Relaxed surfaces of MoO3 (P21/m)

Miller indices refer to the conventional cell with roughly a = 3.9 Å, b = 3.7 Å, c = 7.1 Å, beta = 103.9°. A slab's termination, or an adsorbate's site, needn't be the most stable one. Unless it was free, the lattice is the bulk crystal's, which may come from another functional.

A (001) slab (4 Mo and 12 O atoms), relaxed in PBEsol:
16
Lattice="3.6757 0 0 0 3.8674 0 0 0 28.6259" pbc="T T F"
O 2.757 3.75 7.285
Mo 2.757 3.606 8.95
O 2.757 1.859 9.178
O 0.919 0.008 9.485
O 2.757 3.859 11.34
O 0.919 2.008 11.647
Mo 0.919 0.262 11.876
O 0.919 0.118 13.541
O 2.757 2.032 15.085
Mo 2.757 1.888 16.75
O 2.757 0.142 16.979
O 0.919 2.158 17.285
O 2.757 2.142 19.141
O 0.919 0.291 19.448
Mo 0.919 2.412 19.676
O 0.919 2.267 21.341
